Relaxed structures from a DFT study of an O vacancy near the interface of amorphous HfO2 on amorphous InGaZnO4

They can include metastable forms and reference structures, such as a clean host or a free molecule. Learned potentials proposed many of the starting structures, and made any amorphous part.

A periodic cell (Ga20Hf40In20O159Zn20, charge +2), relaxed in HSE06:
259
Lattice="11 0 0 0 11 0 0 0 26.3517" pbc="T T T"
O 7.938 1.084 0.051
O 6.056 8.476 0.1
In 1.686 9.402 0.244
O 4.372 5.775 0.382
O 5.181 0.174 0.512
O 3.413 8.361 0.628
Ga 0.889 4.333 0.731
In 9.618 2.116 0.901
O 10.448 5.657 0.858
Zn 5.195 2.101 1.008
O 0.143 8.035 1.161
O 7.703 9.808 1.513
O 7.217 5.475 1.574
Zn 6.929 7.503 1.572
In 4.856 9.617 1.802
O 0.748 10.328 1.934
Zn 7.249 0.638 2.026
In 1.931 1.087 1.951
O 0.725 2.817 1.984
O 1.832 5.357 2.035
In 9.701 9.524 1.951
Ga 9.023 5.517 2.115
In 3.59 6.67 2.061
O 3.662 2.236 2.294
O 8.73 7.443 2.346
O 6.583 2.499 2.368
Ga 0.63 6.787 2.471
O 9.245 3.701 2.57
O 9.219 0.932 2.696
Zn 6.178 4.329 2.764
O 5.273 7.79 2.768
O 3.255 10.498 2.867
Zn 3.075 3.907 3.007
O 2.002 7.84 3.085
O 4.584 5.121 3.43
O 5.899 10.888 3.399
Ga 1.725 9.637 3.55
O 10.435 5.928 3.615
Zn 8.121 2.531 3.746
Zn 4.299 0.996 3.752
In 0.108 3.88 3.76
O 10.16 9.273 4.09
O 1.247 0.56 4.158
O 7.435 5.847 4.54
In 8.862 7.483 4.485
In 10.188 0.459 4.576
O 1.999 3.914 4.622
In 5.528 6.93 4.665
Ga 6.831 10.264 4.84
O 7.053 8.483 4.976
O 10.211 2.628 5.134
O 6.863 3.085 5.132
O 3.424 6.655 5.2
O 8.218 0.465 5.313
O 1.906 9.295 5.438
O 3.741 1.712 5.486
In 3.375 4.713 5.886
Ga 7.124 4.686 5.935
In 2.018 0.601 6.133
Zn 5.496 2.037 6.08
Zn 10.985 8.929 6.081
O 5.971 0.013 6.311
Ga 2.899 7.994 6.256
O 5.447 5.372 6.426
O 9.816 7.438 6.366
O 10.97 10.803 6.556
O 4.677 8.392 6.748
Ga 10.653 3.073 6.865
Ga 7.823 0.921 7.09
O 0.108 4.806 7.171
O 8.257 4.85 7.389
Ga 4.909 10.073 7.447
Ga 9.71 6.026 7.518
O 1.036 1.972 7.59
O 6.529 2.143 7.741
Zn 5.537 6.899 7.723
O 3.137 10.593 7.684
O 9.255 2.19 7.764
O 1.95 7.723 7.844
O 2.936 4.479 7.898
O 8.539 10.646 8.215
In 10.48 0.506 8.506
Zn 1.379 5.804 8.537
O 7.18 7.251 8.667
Zn 2.221 2.757 8.845
Ga 2.368 9.301 8.789
In 7.813 3.422 8.94
O 5.775 10.305 9.017
O 10.417 6.345 9.203
In 7.615 9.146 9.236
O 4.495 6.434 9.312
Zn 5.571 1.298 9.386
Ga 4.221 4.582 9.397
O 0.849 10.105 9.383
O 4.053 2.688 9.546
O 6.117 4.491 10.051
O 3.59 8.861 10.082
O 7.173 1.923 10.314
O 2.397 5.376 10.313
O 10.161 0.978 10.513
In 6.364 6.598 10.564
O 9.282 9.067 10.635
O 8.922 3.949 10.672
Ga 9.699 5.663 10.732
Ga 3.159 7.114 10.716
Ga 0.093 9.145 10.739
O 1.611 2.565 10.811
O 6.53 8.75 11.07
Ga 4.929 9.752 11.08
O 4.948 0.583 11.175
O 1.399 7.887 11.193
In 8.337 0.64 11.361
In 3.557 1.944 11.586
O 8.252 6.442 11.557
Zn 0.715 0.925 11.702
Zn 6.809 3.397 11.687
Ga 1.708 4.266 11.736
O 10.99 5.051 11.918
O 4.593 6.729 11.924
O 3.551 3.907 12.219
O 0.345 9.953 12.447
In 9.7 3.243 12.548
In 8.557 8.373 12.515
O 4.332 9.446 12.823
O 7.839 2.113 12.917
Ga 4.512 5.242 12.956
O 8.203 10.462 13.009
O 2.458 0.971 13.091
Ga 1.122 8.247 13.069
O 6.221 4.521 13.192
O 10.687 1.605 13.267
O 10.444 7.46 13.386
O 2.075 6.613 13.495
O 1.22 3.824 13.605
Zn 5.57 8.346 13.691
Zn 7.758 5.785 13.806
O 7.248 7.606 13.845
Zn 10.153 10.726 13.867
O 9.392 4.617 14.04
Zn 3.266 10.337 14.099
Hf 0.277 5.67 14.159
Hf 1.437 2.032 14.538
Hf 7.361 0.978 14.665
O 1.897 8.835 14.71
O 4.313 5.517 14.775
O 5.604 2.233 15.125
Hf 3.061 7.136 15.32
O 0.552 0.241 15.427
O 8.866 10.874 15.406
Hf 5.687 4.208 15.46
O 4.758 8.235 15.467
O 8.398 2.368 15.718
O 7.365 5.16 15.72
O 6.008 10.807 15.71
O 2.871 2.601 15.85
O 1.685 5.647 15.847
O 0.099 2.754 15.941
O 10.243 5.976 15.922
O 3.17 10.836 15.958
Hf 9.206 4.259 16.236
Hf 9.939 1.138 16.542
Hf 4.511 1.187 16.576
Hf 1.294 9.728 16.694
O 7.577 7.8 16.913
Hf 6.029 9.077 16.952
O 2.416 7.863 17.14
O 10.817 8.238 17.103
O 5.399 4.348 17.378
Hf 1.775 3.334 17.505
Hf 0.623 6.401 17.453
O 10.9 4.313 17.676
O 10.388 10.581 17.766
O 5.912 1.532 18.021
O 8.337 4.588 17.999
O 5.193 7.513 18.038
Hf 9.028 8.674 18.115
Hf 6.801 6.096 18.154
O 9.326 1.923 18.299
O 3.487 2.264 18.259
O 7.555 10.068 18.267
O 2.167 10.277 18.344
O 4.908 10.097 18.415
O 2.128 5.13 18.555
O 1.025 1.964 18.687
Hf 3.555 8.534 19.012
Hf 5.246 3.237 19.173
Hf 9.852 3.703 19.317
O 10.622 6.164 19.32
O 8.172 7.16 19.25
Hf 9.88 0.383 19.645
Hf 6.32 0.274 19.664
Hf 2.606 0.835 19.693
O 5.878 5.293 19.733
O 1.7 7.77 19.68
O 10.028 9.101 19.893
O 6.862 2.518 20.194
O 4.596 1.295 20.36
Hf 1.405 5.767 20.365
O 8.695 4.727 20.558
O 3.036 9.935 20.593
O 8.169 0.061 20.664
O 0.64 0.175 20.651
O 9.804 2.13 20.75
O 0.433 4.05 20.732
O 4.282 7.632 20.666
O 4.189 3.851 20.794
Hf 9.287 6.629 20.936
Hf 0.842 9.112 21.022
O 2.321 2.025 21.372
O 6.025 9.97 21.408
Hf 4.693 5.755 21.576
O 0.184 7.061 21.73
Hf 7.499 3.603 21.753
O 7.975 7.852 21.848
Hf 0.444 2.262 21.89
O 2.565 5.948 21.973
Hf 4.224 9.261 22.245
Hf 4.154 2.356 22.322
O 6.526 5.277 22.295
Hf 7.935 9.801 22.307
O 10.108 9.601 22.524
O 2.115 8.711 22.589
O 4.08 0.265 22.843
O 6.186 2.452 22.91
O 8.967 5.661 22.859
O 5.108 7.446 23.085
O 8.758 2.922 23.186
O 4.172 4.31 23.201
Hf 1.563 6.986 23.427
O 0.65 0.845 23.464
O 0.448 3.419 23.538
Hf 7.277 6.786 23.56
O 8.536 0.176 23.937
O 7.276 8.833 24.06
O 3.273 2.14 24.302
Hf 9.732 4.43 24.309
Hf 10.413 10.444 24.333
Hf 7.388 1.991 24.537
O 3.988 9.32 24.486
O 6.148 0.346 24.613
O 0.117 6.057 24.562
O 2.976 6.378 24.678
Hf 4.157 0.279 24.877
O 5.916 5.92 24.869
O 0.645 8.674 24.887
Hf 1.229 2.08 25.017
Hf 3.991 4.393 25.156
O 8.522 6.435 25.244
Hf 4.592 7.477 25.271
O 8.245 3.643 25.511
O 5.544 3.152 25.767
Hf 10.188 7.323 25.823
O 9.32 9.28 25.829
Hf 7.327 10.041 25.765
O 10.833 0.794 25.918
O 10.744 3.351 25.934
O 2.27 3.713 26.021
O 2.409 0.431 26.169
Zn 6.843 4.81 26.157

A periodic cell (Ga20Hf40In20O159Zn20, charge +1, net moment 1 μB), relaxed in HSE06:
259
Lattice="11 0 0 0 11 0 0 0 26.3517" pbc="T T T"
O 7.916 1.113 0.064
O 6.053 8.455 0.145
In 1.713 9.371 0.245
O 4.379 5.751 0.427
O 5.201 0.151 0.487
Ga 0.865 4.367 0.703
O 3.431 8.332 0.654
In 9.607 2.142 0.904
O 10.403 5.647 0.872
Zn 5.236 2.09 0.997
O 0.183 8.019 1.153
O 7.689 9.831 1.523
Zn 6.944 7.494 1.61
O 7.178 5.448 1.68
In 4.866 9.607 1.799
In 1.91 1.091 1.904
In 9.708 9.554 1.905
O 0.764 10.328 1.908
Zn 7.281 0.657 2.035
O 0.743 2.859 1.963
O 1.838 5.394 1.985
In 3.617 6.657 2.127
O 3.651 2.235 2.197
Ga 9.003 5.54 2.185
O 8.757 7.471 2.322
O 6.573 2.466 2.408
Ga 0.654 6.804 2.481
O 9.242 3.709 2.601
O 9.26 0.931 2.682
O 5.3 7.785 2.815
O 3.25 10.52 2.815
Zn 2.974 3.86 2.909
Zn 6.187 4.277 2.95
O 2.017 7.854 3.109
O 5.893 10.874 3.373
O 4.502 5.021 3.53
Ga 1.721 9.662 3.533
O 10.456 5.959 3.628
Zn 4.32 1.022 3.667
Zn 8.179 2.491 3.812
In 0.095 3.878 3.756
O 10.226 9.321 4.005
O 1.239 0.681 4.113
O 7.594 6.001 4.535
In 9.036 7.592 4.505
In 10.231 0.411 4.601
O 1.97 4.009 4.578
In 5.671 7.168 4.763
Ga 6.889 10.371 4.8
O 6.822 3.29 5.027
O 7.214 8.621 5.001
O 10.171 2.665 5.151
O 3.505 6.85 5.204
O 8.24 0.625 5.253
O 3.808 1.805 5.353
O 2.021 9.505 5.387
In 3.576 4.821 5.588
Ga 7.232 4.836 5.9
Zn 5.515 2.169 6.034
In 2.075 0.755 6.06
Ga 2.965 8.196 6.247
O 6.038 0.126 6.266
O 5.592 5.607 6.316
O 9.953 7.478 6.431
Zn 0.238 8.931 6.555
O 0.013 10.847 6.628
O 4.753 8.533 6.73
Ga 10.634 3.024 6.884
Ga 7.807 0.933 7.083
O 0.034 4.766 7.361
O 8.314 4.881 7.394
Ga 4.966 10.213 7.416
O 1.139 2.117 7.499
O 3.295 4.41 7.593
Ga 9.719 6.093 7.584
O 6.54 2.207 7.689
Zn 5.48 6.97 7.73
O 3.258 10.869 7.676
O 9.257 2.161 7.806
O 1.831 8.267 7.756
O 8.528 10.589 8.121
Zn 1.615 4.947 8.338
In 10.41 0.445 8.602
O 7.13 7.263 8.675
In 7.78 3.427 8.918
Ga 2.379 9.688 8.88
O 5.834 10.384 8.979
Zn 2.18 1.895 9.1
O 4.373 6.403 9.201
Ga 4.225 4.456 9.259
O 10.179 6.541 9.343
In 7.577 9.158 9.251
Zn 5.503 1.306 9.402
O 1.306 0.01 9.575
O 3.967 2.567 9.56
O 6.057 4.5 9.931
Ga 10.868 8.259 9.915
O 3.575 8.905 10.035
O 2.357 5.17 10.126
O 7.063 1.982 10.323
O 9.925 1.071 10.547
In 6.281 6.593 10.533
Ga 3.089 7.063 10.486
O 9.288 9.016 10.577
O 8.817 3.942 10.691
Ga 9.58 5.617 10.839
O 1.593 2.377 10.978
O 1.345 7.785 10.973
O 6.466 8.728 11.061
O 4.965 0.517 11.225
Ga 4.86 9.695 11.158
In 8.135 0.632 11.4
Zn 0.583 0.581 11.505
Ga 1.704 4.153 11.65
O 8.142 6.431 11.612
In 3.584 1.871 11.72
Zn 6.816 3.441 11.68
O 10.986 4.955 11.832
O 4.478 6.688 11.774
O 3.549 3.889 12.152
In 9.751 3.117 12.496
In 8.609 8.425 12.517
O 0.351 9.933 12.553
O 7.857 2.132 12.933
Ga 4.449 5.263 12.889
Ga 1.057 8.269 12.891
O 4.281 9.339 12.874
O 7.987 10.453 13.029
O 6.175 4.565 13.121
O 10.818 1.551 13.235
O 10.415 7.383 13.232
O 2.718 0.971 13.353
O 2.02 6.686 13.416
O 1.274 3.867 13.57
Zn 7.768 5.786 13.711
Zn 5.653 8.37 13.674
O 7.315 7.64 13.877
O 9.415 4.566 13.963
Zn 10.37 10.7 13.975
Hf 0.267 5.656 14.088
Zn 3.27 10.267 14.202
Hf 1.476 2.072 14.484
Hf 7.439 0.94 14.665
O 4.271 5.54 14.707
O 1.836 8.834 14.738
O 5.67 2.255 15.099
Hf 2.988 7.153 15.265
Hf 5.661 4.235 15.41
O 4.729 8.212 15.413
O 9.023 10.882 15.362
O 0.707 0.295 15.523
O 7.361 5.151 15.62
O 8.478 2.343 15.721
O 6.105 10.813 15.747
O 1.665 5.658 15.793
O 2.916 2.615 15.853
O 0.157 2.781 15.931
O 10.23 5.988 15.853
O 3.358 10.727 16.094
Hf 9.187 4.269 16.182
Hf 4.533 1.256 16.55
Hf 10.04 1.16 16.575
Hf 1.315 9.712 16.743
Hf 5.862 9.048 16.861
O 7.518 8.013 16.969
O 2.395 7.842 17.139
O 10.799 8.241 17.131
O 5.41 4.317 17.345
Hf 0.595 6.391 17.415
Hf 1.776 3.346 17.478
O 10.881 4.335 17.638
O 10.489 10.594 17.81
O 8.316 4.645 17.944
O 5.105 7.433 17.979
O 5.866 1.487 18.051
Hf 6.756 6.123 18.195
Hf 9.054 8.748 18.157
O 9.348 1.972 18.291
O 3.485 2.288 18.267
O 2.25 10.252 18.377
O 2.098 5.153 18.535
O 1.045 1.971 18.643
O 5.095 9.953 18.559
O 7.949 10.386 18.551
Hf 3.546 8.514 19.048
Hf 5.225 3.226 19.163
O 8.132 7.199 19.24
Hf 9.831 3.772 19.296
O 10.598 6.153 19.309
Hf 9.691 0.407 19.643
Hf 2.567 0.849 19.693
O 5.848 5.298 19.728
O 1.685 7.787 19.713
Hf 6.324 0.274 19.764
O 10 9.001 19.972
O 6.846 2.522 20.182
O 4.567 1.293 20.38
Hf 1.382 5.781 20.359
O 8.645 4.778 20.529
O 0.537 0.187 20.618
O 3.004 9.944 20.636
O 9.724 2.194 20.736
O 0.421 4.045 20.707
O 4.271 7.62 20.69
O 4.174 3.845 20.795
O 8.124 0.173 20.916
Hf 9.27 6.683 20.925
Hf 0.81 9.141 21.05
O 2.28 2.015 21.383
O 6.003 9.947 21.462
Hf 4.674 5.735 21.603
Hf 7.526 3.582 21.746
O 0.17 7.04 21.745
Hf 0.388 2.252 21.866
O 7.945 7.849 21.883
O 2.546 5.935 21.977
Hf 4.132 2.352 22.321
O 6.515 5.243 22.298
Hf 4.199 9.252 22.268
Hf 7.912 9.797 22.4
O 2.09 8.7 22.616
O 10.09 9.575 22.581
O 8.953 5.643 22.849
O 4.05 0.259 22.854
O 6.169 2.457 22.891
O 5.095 7.418 23.104
O 8.735 2.905 23.223
O 4.154 4.31 23.209
Hf 1.549 6.968 23.436
O 0.613 0.843 23.457
O 0.417 3.415 23.516
Hf 7.26 6.755 23.568
O 8.525 0.139 24.021
O 7.245 8.796 24.125
O 3.263 2.144 24.307
Hf 9.701 4.442 24.324
Hf 10.413 10.438 24.373
O 3.99 9.308 24.506
O 6.139 0.347 24.594
Hf 7.342 2.02 24.561
O 0.108 6.048 24.588
O 2.974 6.374 24.698
Hf 4.144 0.277 24.879
O 5.904 5.892 24.898
O 0.632 8.663 24.907
Hf 1.209 2.095 24.991
Hf 3.992 4.39 25.167
O 8.515 6.411 25.241
Hf 4.595 7.465 25.299
O 8.217 3.666 25.537
O 5.556 3.127 25.743
Hf 7.305 10.057 25.79
O 10.832 0.817 25.933
O 10.728 3.36 25.92
Hf 10.174 7.31 25.853
O 9.318 9.277 25.888
O 2.247 3.732 25.995
O 2.399 0.408 26.14
Zn 6.825 4.824 26.24

A periodic cell (Ga20Hf40In20O159Zn20), relaxed in HSE06:
259
Lattice="11 0 0 0 11 0 0 0 26.3517" pbc="T T T"
O 7.938 1.096 0.051
O 6.064 8.417 0.121
In 1.717 9.335 0.267
O 4.358 5.722 0.41
O 5.231 0.097 0.463
Ga 0.836 4.338 0.708
O 3.433 8.288 0.651
O 10.364 5.587 0.82
In 9.63 2.07 0.948
Zn 5.243 2.034 1.009
O 0.179 7.957 1.162
O 7.686 9.804 1.511
Zn 6.944 7.429 1.581
O 7.178 5.387 1.656
In 4.896 9.561 1.792
In 1.897 1.047 1.889
In 9.703 9.498 1.921
O 0.759 10.285 1.895
O 0.734 2.817 1.961
O 1.817 5.379 1.985
Zn 7.299 0.608 2.08
In 3.622 6.605 2.15
O 3.643 2.182 2.195
Ga 9.004 5.486 2.161
O 8.735 7.401 2.331
O 6.598 2.401 2.396
Ga 0.66 6.794 2.53
O 9.24 3.658 2.601
O 9.27 0.869 2.721
O 3.258 10.503 2.721
O 5.318 7.729 2.775
Zn 2.979 3.815 2.896
Zn 6.216 4.199 2.926
O 2.015 7.847 3.143
O 5.88 10.824 3.402
O 4.529 4.918 3.483
O 10.45 5.903 3.62
Ga 1.797 9.661 3.578
Zn 4.278 0.958 3.689
In 0.081 3.817 3.775
Zn 8.247 2.404 3.874
O 10.179 9.224 3.969
O 1.228 0.562 4.132
In 9.03 7.509 4.545
O 1.968 3.969 4.556
O 7.54 5.882 4.567
In 10.24 0.231 4.688
In 5.689 7.054 4.727
Ga 6.859 10.279 4.831
O 3.61 6.75 5.042
O 7.183 8.527 4.984
O 10.128 2.596 5.146
O 6.835 3.128 5.07
O 8.235 0.509 5.285
O 2.448 9.572 5.342
O 3.77 1.737 5.386
In 3.552 4.747 5.608
Ga 7.177 4.697 5.927
Zn 5.499 2.03 6.038
In 2.084 0.564 6.122
Ga 2.946 8.028 6.143
O 6.021 10.994 6.326
O 5.526 5.424 6.375
O 9.738 7.385 6.503
O 0.09 10.607 6.637
O 4.725 8.379 6.77
Ga 10.56 3.016 6.888
Ga 7.8 0.855 7.106
O 1.718 7.446 7.337
Zn 0.078 8.679 7.263
O 8.209 4.742 7.446
O 10.975 4.727 7.371
O 0.998 1.962 7.484
Ga 4.959 10.032 7.471
O 3.076 4.391 7.642
Ga 9.588 5.983 7.635
O 6.486 2.087 7.745
Zn 5.553 6.882 7.714
O 9.194 2.108 7.804
O 3.322 10.854 7.774
Zn 1.585 5.666 8.076
O 8.562 10.547 8.131
In 10.477 0.423 8.562
O 7.169 7.198 8.697
Zn 2.112 2.772 8.778
In 7.697 3.318 8.994
O 5.862 10.281 9.048
O 4.427 6.411 9.217
Zn 5.356 1.283 9.271
Ga 4.202 4.562 9.26
In 7.69 9.08 9.252
O 10.103 6.474 9.355
O 3.949 2.718 9.498
Ga 2.761 10.362 9.461
Ga 10.899 8.359 9.743
O 1.13 10.951 9.802
O 6.062 4.494 9.971
O 3.605 8.823 9.99
O 2.268 5.385 10.056
O 9.796 1.108 10.499
O 6.761 1.866 10.482
Ga 3.024 7.105 10.494
O 4.024 0.297 10.57
In 6.271 6.583 10.559
O 9.313 9.008 10.63
O 1.449 2.683 10.71
O 8.733 3.891 10.735
Ga 9.496 5.602 10.822
O 1.3 7.886 10.989
Ga 4.948 9.66 11.016
O 6.533 8.708 11.07
In 8.089 0.62 11.427
Zn 0.379 0.525 11.509
In 3.303 1.988 11.488
Ga 1.623 4.353 11.547
Zn 6.741 3.439 11.734
O 8.099 6.405 11.676
O 4.448 6.779 11.806
O 10.893 5.02 11.872
O 3.484 3.999 12.028
In 9.738 3.136 12.501
In 8.669 8.444 12.535
O 0.188 9.905 12.609
O 4.601 9.745 12.823
Ga 4.388 5.312 12.876
Ga 1.002 8.267 12.854
O 7.854 2.15 12.959
O 7.88 10.476 13.079
O 2.733 1.079 13.246
O 10.839 1.562 13.189
O 6.111 4.592 13.152
O 10.404 7.383 13.326
O 2.002 6.684 13.397
O 1.267 3.895 13.523
Zn 5.781 8.568 13.65
Zn 7.744 5.827 13.716
O 7.37 7.699 13.916
O 9.392 4.567 13.997
Hf 0.24 5.665 14.101
Zn 3.305 10.35 14.108
Zn 10.374 10.72 14.056
Hf 1.498 2.131 14.44
O 1.909 8.894 14.64
Hf 7.436 0.951 14.679
O 4.221 5.54 14.708
O 5.677 2.267 15.105
Hf 2.99 7.182 15.219
O 4.739 8.244 15.319
Hf 5.633 4.253 15.392
O 9.021 10.905 15.402
O 0.725 0.332 15.507
O 7.329 5.182 15.634
O 8.495 2.361 15.73
O 2.931 2.645 15.831
O 1.652 5.693 15.783
O 6.102 10.827 15.767
O 0.178 2.811 15.904
O 10.211 6.006 15.88
O 3.355 10.766 16.03
Hf 9.164 4.29 16.177
Hf 4.54 1.271 16.544
Hf 10.063 1.196 16.584
Hf 1.35 9.746 16.705
Hf 5.848 9.037 16.823
O 7.514 8.03 16.96
O 2.408 7.883 17.091
O 10.818 8.271 17.104
O 5.397 4.312 17.337
Hf 0.594 6.412 17.403
Hf 1.779 3.361 17.457
O 10.879 4.337 17.634
O 10.509 10.615 17.8
O 8.3 4.645 17.947
O 5.086 7.427 17.928
O 5.872 1.491 18.053
Hf 9.062 8.762 18.134
Hf 6.757 6.123 18.171
O 9.342 1.975 18.295
O 3.487 2.295 18.256
O 2.28 10.276 18.34
O 2.099 5.166 18.519
O 5.106 9.947 18.535
O 1.046 1.974 18.611
O 7.967 10.397 18.551
Hf 3.549 8.519 19.027
Hf 5.234 3.232 19.156
O 8.137 7.205 19.219
Hf 9.835 3.767 19.288
O 10.596 6.161 19.295
Hf 9.696 0.402 19.638
Hf 2.569 0.857 19.684
O 5.842 5.313 19.708
O 1.681 7.794 19.682
Hf 6.33 0.273 19.754
O 10.002 9.02 19.951
O 6.85 2.531 20.186
Hf 1.379 5.785 20.344
O 4.569 1.288 20.372
O 8.641 4.772 20.509
O 0.551 0.185 20.603
O 3.005 9.943 20.615
O 9.739 2.19 20.727
O 0.423 4.05 20.699
O 4.271 7.62 20.665
O 4.179 3.841 20.786
O 8.126 0.174 20.915
Hf 9.264 6.668 20.908
Hf 0.808 9.142 21.039
O 2.281 2.019 21.378
O 6.006 9.935 21.446
Hf 4.672 5.735 21.592
O 0.166 7.036 21.726
Hf 7.544 3.581 21.755
Hf 0.39 2.253 21.873
O 7.954 7.834 21.875
O 2.545 5.938 21.959
Hf 4.139 2.349 22.317
O 6.509 5.235 22.282
Hf 4.2 9.243 22.256
Hf 7.917 9.783 22.39
O 2.09 8.696 22.599
O 10.104 9.56 22.567
O 4.052 0.25 22.845
O 8.938 5.598 22.83
O 6.182 2.456 22.891
O 5.089 7.404 23.083
O 8.773 2.863 23.202
O 4.149 4.299 23.2
O 0.606 0.83 23.449
Hf 1.543 6.964 23.428
O 0.432 3.408 23.52
Hf 7.255 6.74 23.563
O 8.537 0.116 24.01
O 7.242 8.788 24.105
O 3.264 2.136 24.3
Hf 9.699 4.425 24.324
Hf 10.421 10.408 24.375
Hf 7.375 1.987 24.544
O 3.998 9.291 24.493
O 6.147 0.335 24.574
O 0.101 6.034 24.564
O 2.962 6.356 24.678
Hf 4.151 0.26 24.873
O 5.896 5.879 24.886
O 0.643 8.638 24.909
Hf 1.206 2.065 24.994
Hf 3.967 4.359 25.164
O 8.515 6.414 25.213
Hf 4.584 7.439 25.299
O 8.172 3.676 25.469
O 5.519 3.105 25.763
Hf 10.176 7.284 25.849
Hf 7.3 10.04 25.787
O 10.846 0.769 25.932
O 10.699 3.302 25.919
O 9.318 9.248 25.877
O 2.219 3.714 25.993
O 2.406 0.386 26.119
Zn 6.772 4.773 26.232
